Relaxed crystal structures

CaSnTe2 (P4/mmm), relaxed in r2SCAN+rVV10:
{"group": "P4/mmm", "cell": {"a": 4.489, "c": 6.36}, "sites": [["Ca", "1a", 0, 0, 0], ["Sn", "1d", 0.5, 0.5, 0.5], ["Te", "1c", 0.5, 0.5, 0], ["Te", "1b", 0, 0, 0.5]]}

CaSn3Te4 (R3m), relaxed in r2SCAN+rVV10:
{"group": "R3m", "cell": {"a": 8.966, "c": 11.041}, "sites": [["Ca", "3a", 0, 0, 0.003], ["Sn", "9b", 0.4998, 0.5002, 0.0141], ["Te", "3a", 0, 0, 0.5023], ["Te", "9b", 0.4995, 0.5005, 0.5026]]}

Y2Sn3Te6 (C2/m), relaxed in r2SCAN+rVV10:
{"group": "C2/m", "cell": {"a": 14.037, "b": 6.246, "c": 8.888, "beta": 108.73}, "sites": [["Y", "4i", 0.3367, 0, 0.6762], ["Sn", "4i", 0.3335, 0, 0.1548], ["Sn", "2c", 0, 0, 0.5], ["Te", "2b", 0, 0.5, 0], ["Te", "2d", 0, 0.5, 0.5], ["Te", "4i", 0.1717, 0, 0.3434], ["Te", "4i", 0.171, 0, 0.8286]]}

MgSnTe2 (P4/mmm), relaxed in r2SCAN+rVV10:
{"group": "P4/mmm", "cell": {"a": 4.355, "c": 6.136}, "sites": [["Mg", "1a", 0, 0, 0], ["Sn", "1d", 0.5, 0.5, 0.5], ["Te", "1c", 0.5, 0.5, 0], ["Te", "1b", 0, 0, 0.5]]}

Sc2Sn3Te6 (C2/m), relaxed in r2SCAN+rVV10:
{"group": "C2/m", "cell": {"a": 13.773, "b": 6.137, "c": 8.719, "beta": 108.64}, "sites": [["Sc", "4i", 0.3387, 0, 0.6767], ["Sn", "4i", 0.3329, 0, 0.1586], ["Sn", "2c", 0, 0, 0.5], ["Te", "2b", 0, 0.5, 0], ["Te", "2d", 0, 0.5, 0.5], ["Te", "4i", 0.1766, 0, 0.3528], ["Te", "4i", 0.1785, 0, 0.8225]]}

Y2SnTe4 (P4/mmm), relaxed in r2SCAN+rVV10:
{"group": "P4/mmm", "cell": {"a": 6.2, "c": 6.1}, "sites": [["Sn", "1a", 0, 0, 0], ["Y", "2e", 0, 0.5, 0.5], ["Te", "2f", 0, 0.5, 0], ["Te", "1b", 0, 0, 0.5], ["Te", "1d", 0.5, 0.5, 0.5]]}

CaSnTe2 (Pm), relaxed in r2SCAN+rVV10:
{"group": "Pm", "cell": {"a": 4.497, "b": 4.486, "c": 6.374, "beta": 90.2}, "sites": [["Ca", "1a", 0, 0, 0], ["Sn", "1b", 0.5213, 0.5, 0.4848], ["Te", "1b", 0.5008, 0.5, 0.0031], ["Te", "1a", -0.0026, 0, 0.499]]}
